Relaxed structures: BiAl0.25Sc0.75O3/CaSnO3 on BiAl0.25Sc0.75O3(001)

Each layer is strained to the substrate's lattice, and an alloy is one ordered cell. In a superlattice, the layers' middles were held while the interfaces relaxed.

Bulk BiAl0.25Sc0.75O3, strained in its (001) plane, started from a⁻a⁻c⁻ tilts (BiAl0.25Sc0.75O3), relaxed in r2SCAN:
{"group": "P-1", "cell": {"a": 5.61, "b": 5.61, "c": 8.13, "alpha": 90.04, "beta": 91.18, "gamma": 90.0}, "sites": [["Al", "1a", 0, 0, 0], ["Bi", "2i", 0.0512, 0.4969, 0.2711], ["Bi", "2i", 0.4405, 0.9986, 0.2158], ["O", "2i", 0.0262, 0.082, 0.2354], ["O", "2i", 0.1812, 0.3198, 0.518], ["O", "2i", 0.219, 0.7443, 0.0494], ["O", "2i", 0.2801, 0.1949, 0.9741], ["O", "2i", 0.2875, 0.7891, 0.4386], ["O", "2i", 0.4632, 0.4236, 0.2493], ["Sc", "1b", 0, 0, 0.5], ["Sc", "1e", 0.5, 0.5, 0], ["Sc", "1h", 0.5, 0.5, 0.5]]}

Bulk CaSnO3, strained in its (001) plane, started from a⁻a⁻c⁻ tilts (CaSnO3), relaxed in r2SCAN:
{"group": "C2/c", "cell": {"a": 9.711, "b": 5.61, "c": 5.61, "beta": 125.28}, "sites": [["Ca", "4e", 0, 0.2713, 0.75], ["O", "4e", 0, 0.141, 0.25], ["O", "8f", 0.1881, 0.4998, 0.1879], ["Sn", "4d", 0.25, 0.25, 0.5]]}

A superlattice of the two layers (3 Al, 11 Bi, 13 Ca, 72 O, 8 Sc and 13 Sn atoms), relaxed in r2SCAN:
120
Lattice="5.61 0 0 0 5.61 0 -0.0301 -0.05 47.4697" pbc="T T T"
O 3.98 1.148 0.386
O 4.477 4.018 0.363
O 0.509 0.152 1.835
Bi 5.548 2.535 1.88
O 2.244 2.913 1.922
Bi 2.859 5.437 1.906
O 3.87 1.066 3.509
O 4.541 3.872 3.545
Sc 5.602 5.591 3.945
Sc 2.808 2.798 3.957
O 1.058 1.716 4.364
O 1.752 4.54 4.367
Bi 2.739 0.168 5.984
O 3.382 2.644 5.962
Bi 0.021 3.01 5.999
O 5.04 5.445 6.059
O 1.588 4.501 7.534
O 1.027 1.593 7.578
Sc 2.794 2.787 7.943
Al 5.599 5.592 7.943
O 4.561 3.981 8.309
O 4 1.073 8.353
O 0.545 0.125 9.819
Bi 5.563 2.56 9.862
O 2.201 2.923 9.912
Bi 2.842 5.396 9.901
O 3.834 1.028 11.505
O 4.531 3.858 11.485
Sc 2.789 2.778 11.915
Sc 5.594 5.583 11.915
O 1.046 1.697 12.345
O 1.743 4.528 12.325
Bi 2.735 0.159 13.929
O 3.376 2.632 13.918
Bi 0.014 2.995 13.969
O 5.032 5.431 14.012
O 1.001 1.578 15.524
O 1.569 4.48 15.471
Sc 2.793 2.783 15.885
Al 5.578 5.562 15.871
O 4.548 3.959 16.243
O 3.972 1.041 16.286
O 0.519 0.118 17.739
Bi 5.581 2.503 17.79
O 2.208 2.853 17.847
Bi 2.813 5.416 17.837
O 3.805 0.982 19.425
O 4.576 3.756 19.528
Sc 5.586 5.552 19.842
Sc 2.773 2.774 19.861
O 1.046 1.649 20.232
O 1.668 4.446 20.255
Bi 0.023 3.012 21.695
Ca 2.706 0.212 21.783
O 3.363 2.53 21.875
O 5.009 5.401 21.872
O 1.13 1.605 23.373
O 1.686 4.437 23.405
Sn 2.802 2.751 23.848
Sn 5.582 5.551 23.835
O 3.94 1.11 24.311
O 4.452 3.907 24.31
O 0.569 0.164 25.798
Ca 5.514 2.477 25.823
O 2.19 2.962 25.802
Ca 2.853 5.288 25.806
O 3.903 1.08 27.355
O 4.46 3.886 27.355
Sn 2.776 2.753 27.77
Sn 5.588 5.558 27.767
O 1.092 1.626 28.19
O 1.658 4.429 28.191
Ca 2.718 0.22 29.737
O 3.353 2.544 29.735
Ca 0.032 3.026 29.737
O 5.006 5.349 29.734
O 1.092 1.624 31.277
O 1.653 4.429 31.277
Sn 2.775 2.755 31.7
Sn 5.58 5.56 31.7
O 3.897 1.081 32.123
O 4.458 3.886 32.123
O 0.546 0.16 33.672
Ca 5.517 2.484 33.672
O 2.199 2.965 33.672
Ca 2.838 5.289 33.672
O 3.897 1.081 35.22
O 4.458 3.886 35.22
Sn 2.775 2.755 35.643
Sn 5.58 5.56 35.643
O 1.092 1.624 36.066
O 1.653 4.429 36.066
Ca 2.712 0.22 37.614
O 3.351 2.545 37.614
Ca 0.033 3.025 37.614
O 5.004 5.35 37.614
O 1.091 1.625 39.171
O 1.651 4.433 39.171
Sn 2.774 2.76 39.589
Sn 5.577 5.563 39.603
O 3.893 1.086 40.023
O 4.455 3.889 40.025
O 0.527 0.163 41.591
Ca 5.511 2.491 41.591
O 2.198 2.972 41.564
Ca 2.828 5.302 41.578
O 3.879 1.078 43.148
O 4.456 3.892 43.163
Sn 2.758 2.76 43.53
Sn 5.575 -0.034 43.595
O 1.072 1.658 43.966
O 1.661 4.446 43.972
Ca 2.751 0.194 45.524
O 3.332 2.551 45.499
Ca 0.01 3.053 45.539
O 5.065 5.396 45.599
O 1.037 1.587 47.107
O 1.579 4.461 47.082
Al 0.034 -0.045 47.391
Sn 2.723 2.78 47.405
